Relaxed crystal structures

Na2Se2O7 (P-1), relaxed in r2SCAN:
{"group": "P-1", "cell": {"a": 6.974, "b": 6.96, "c": 7.053, "alpha": 82.28, "beta": 65.88, "gamma": 81.57}, "sites": [["Na", "2i", 0.2305, 0.3517, 0.3974], ["Na", "2i", 0.2449, 0.9293, 0.7653], ["Se", "2i", 0.2516, 0.8615, 0.2802], ["Se", "2i", 0.3058, 0.4033, 0.8627], ["O", "2i", 0.1468, 0.4239, 0.1019], ["O", "2i", 0.1329, 0.6904, 0.4489], ["O", "2i", 0.132, 0.9701, 0.1352], ["O", "2i", 0.2452, 0.2727, 0.7267], ["O", "2i", 0.3337, 0.0085, 0.3861], ["O", "2i", 0.4056, 0.6016, 0.7363], ["O", "2i", 0.4785, 0.7477, 0.0873]]}
